Relaxed point defects in AsAcBa2Zr3O8 (Pmma)

Each is one defect in a periodic cell, named by the atoms that it adds and removes. Nearby atoms may have rearranged, and its site needn't be the most stable one. Unless it was free, the lattice is the bulk crystal's, which may come from another functional.

One interstitial H atom (Ac8As8Ba16HO64Zr24, charge +1), loosely relaxed in r2SCAN:
121
Lattice="8.4508 -8.4087 0 8.4508 8.4087 0 0 0 14.0304" pbc="T T T"
As 4.226 -4.2 0.002
As 8.446 -4.209 0.001
As 4.29 0 0.012
As 16.893 0 0.001
As 4.225 4.2 0
As 8.449 4.209 0.001
Ac 10.576 -2.159 1.019
Ac 2.115 -2.091 0.961
Ac 2.115 2.092 0.961
Ac 10.571 2.157 1.019
O 10.556 0 2.64
O 10.57 -4.213 2.668
O 2.122 0.001 2.662
O 10.57 4.213 2.668
Zr 4.321 -4.19 2.825
Zr 8.365 -4.218 2.824
Zr 4.329 0 2.818
Zr 12.758 0 2.832
Zr 16.818 0 2.818
Zr 4.321 4.191 2.825
Zr 8.365 4.217 2.824
O 8.621 -6.309 2.854
O 4.071 -2.1 2.855
O 8.628 -2.105 2.863
O 12.504 -2.105 2.854
Zr 8.408 0 2.897
O 4.071 2.099 2.855
O 8.627 2.104 2.865
O 12.504 2.105 2.853
O 8.621 6.309 2.855
O 6.342 -4.207 3.097
O 6.369 0 3.064
O 14.782 0 3.074
O 6.342 4.208 3.097
O 8.545 -4.21 4.908
O 12.586 -4.209 4.908
Ba 2.114 -2.095 4.919
Ba 6.332 -2.112 4.945
Ba 10.578 -2.131 4.947
Ba 14.79 -2.099 4.947
O 0.082 0 4.905
O 4.154 0 4.903
O 8.573 0 4.918
O 12.568 0 4.902
Ba 2.114 2.095 4.919
Ba 6.332 2.111 4.946
Ba 10.578 2.131 4.947
Ba 14.79 2.099 4.947
O 8.545 4.21 4.908
O 12.586 4.209 4.908
O 6.337 -4.203 6.937
O 6.342 0 6.922
O 14.784 0 6.938
O 6.337 4.203 6.937
O 8.449 -6.308 7.017
Zr 4.225 -4.203 7.015
Zr 8.45 -4.209 7.016
O 4.228 -2.102 7.018
O 8.45 -2.101 7.013
O 12.672 -2.102 7.01
Zr 4.227 0 7.01
Zr 8.45 0 7.012
Zr 12.672 0 7.016
O 4.228 2.102 7.017
O 8.451 2.101 7.014
O 12.672 2.102 7.009
Zr 4.225 4.203 7.015
Zr 8.45 4.209 7.016
O 8.449 6.308 7.016
Zr 8.449 8.409 7.015
O 10.563 -4.203 7.093
O 2.115 0 7.085
O 10.558 0 7.106
O 10.563 4.202 7.093
O 4.313 -4.207 9.122
O 8.354 -4.207 9.123
Ba 2.109 -2.097 9.083
Ba 6.32 -2.127 9.086
Ba 10.57 -2.115 9.084
Ba 14.786 -2.099 9.108
O 4.323 0 9.125
O 8.328 0 9.108
O 12.751 0 9.121
O 16.813 0 9.125
Ba 2.11 2.098 9.083
Ba 6.32 2.126 9.085
Ba 10.57 2.115 9.083
Ba 14.786 2.098 9.109
O 4.313 4.206 9.122
O 8.354 4.208 9.123
O 10.557 -4.209 10.935
O 10.557 4.209 10.936
O 2.112 0 10.954
O 10.537 0 10.954
Zr 8.494 0 11.125
O 8.275 -6.308 11.176
Zr 8.533 -4.215 11.208
Zr 12.579 -4.196 11.206
O 4.395 -2.104 11.177
O 8.274 -2.102 11.169
O 12.831 -2.102 11.172
Zr 0.079 0 11.212
Zr 4.138 0 11.201
Zr 12.577 0 11.199
O 4.396 2.105 11.178
O 8.273 2.103 11.169
O 12.831 2.102 11.172
Zr 8.533 4.215 11.208
Zr 12.579 4.196 11.206
O 8.275 6.308 11.177
O 6.33 -4.207 11.364
O 6.341 0 11.371
O 14.775 0 11.367
O 6.33 4.207 11.364
Ac 6.332 -2.142 13.019
Ac 6.332 2.143 13.022
Ac 14.78 -2.098 13.066
Ac 14.781 2.099 13.065
H 9.971 0 13.594
As 8.453 0 14.025
As 12.607 0 14.012

One interstitial H atom (Ac8As8Ba16HO64Zr24, charge -1), relaxed in r2SCAN:
121
Lattice="8.4508 -8.4087 0 8.4508 8.4087 0 0 0 14.0304" pbc="T T T"
As 4.259 -0.015 0.015
As 8.506 -0.002 0
As 12.708 0.008 0.001
As 12.686 4.165 0.004
Ac 2.132 -2.104 0.979
Ac 10.624 -2.105 0.97
Ac 2.141 2.105 0.99
Ac 10.583 2.105 0.976
H 6.973 -2.917 1.527
O 10.602 -4.214 2.622
Zr 8.203 -4.066 2.652
O 2.127 0.016 2.689
O 10.598 0.036 2.67
O 10.573 4.199 2.667
O 8.574 -6.286 2.789
Zr 4.323 -4.203 2.836
Zr 4.336 -0.003 2.826
Zr 8.392 0.004 2.824
Zr 12.775 0.011 2.828
Zr 16.828 0.05 2.804
Zr 4.307 4.207 2.82
Zr 8.378 4.218 2.821
O 8.639 6.309 2.848
O 4.065 -2.106 2.864
O 8.768 -2.066 2.902
O 12.53 -2.095 2.853
O 4.106 2.097 2.878
O 8.628 2.102 2.854
O 12.519 2.104 2.865
O 6.364 -0.002 3.105
O 14.804 -0.01 3.086
O 6.354 4.214 3.094
O 6.29 -4.339 3.302
Ba 10.528 -6.248 4.866
O 8.544 -4.159 4.885
O 12.597 -4.195 4.906
Ba 2.121 -2.087 4.918
Ba 10.568 -2.126 4.912
O 0.099 0.019 4.901
O 4.159 -0.019 4.913
O 8.559 0.013 4.912
O 12.613 -0.007 4.914
Ba 6.349 2.108 4.935
Ba 10.577 2.106 4.922
O 8.565 4.2 4.908
O 12.508 4.225 4.924
Ba 6.357 6.312 4.931
Ba 6.382 -6.331 4.956
Ba 6.341 -2.094 4.969
O 6.34 -4.207 6.924
O 6.353 0.008 6.938
O 6.352 4.202 6.929
O 8.467 -6.308 7.004
Zr 4.233 -4.205 7.012
Zr 8.459 -4.196 6.956
O 4.244 -2.102 7.029
O 8.456 -2.094 7.022
O 12.695 -2.105 7.028
Zr 0.022 -0.001 7.012
Zr 4.238 0.005 7.017
Zr 8.466 0.002 7.018
Zr 12.691 -0.005 7.017
O 14.806 -0.014 6.962
O 4.235 2.102 7.008
O 8.467 2.104 7.02
O 12.684 2.099 7.018
Zr 4.24 4.203 7.014
Zr 8.467 4.204 7.018
O 8.463 6.305 6.997
O 10.578 -4.202 7.085
O 2.129 -0.009 7.094
O 10.578 -0.002 7.097
O 10.569 4.204 7.126
Ba 6.36 -6.301 9.096
O 4.338 -4.214 9.127
O 8.366 -4.208 9.099
Ba 2.141 -2.106 9.095
Ba 6.36 -2.115 9.138
Ba 10.573 -2.11 9.08
O 4.34 0.003 9.128
O 8.375 0.002 9.125
O 12.779 -0.003 9.124
O 16.844 -0.018 9.113
Ba 2.126 2.1 9.078
Ba 6.355 2.098 9.114
Ba 10.583 2.097 9.098
O 4.348 4.191 9.117
O 8.368 4.205 9.122
Ba 6.357 6.306 9.109
O 10.594 -4.211 10.897
O 2.144 -0.001 10.944
O 10.58 -0.006 10.942
O 10.585 4.193 10.939
O 8.296 -6.325 11.131
Zr 8.558 -4.209 11.182
Zr 12.614 -4.217 11.209
O 4.389 -2.113 11.172
O 8.322 -2.109 11.168
O 12.861 -2.109 11.174
Zr 0.118 -0.005 11.203
Zr 4.185 -0.026 11.229
Zr 8.543 -0.021 11.217
Zr 12.609 -0.005 11.207
O 4.424 2.097 11.187
O 8.304 2.097 11.175
O 12.869 2.091 11.172
Zr 8.555 4.197 11.209
Zr 12.622 4.208 11.218
O 8.313 6.299 11.167
O 14.811 -0.014 11.349
O 6.357 -4.213 11.363
O 6.363 -0.006 11.364
O 6.363 4.202 11.351
Ac 6.375 -6.319 13.034
Ac 6.365 2.088 13.061
Ac 6.367 6.303 13.051
Ac 6.415 -2.172 13.235
As 8.617 -4.285 13.912
As 0.036 -0.009 14.013
As 4.27 4.196 14.025
As 8.475 4.201 14.027
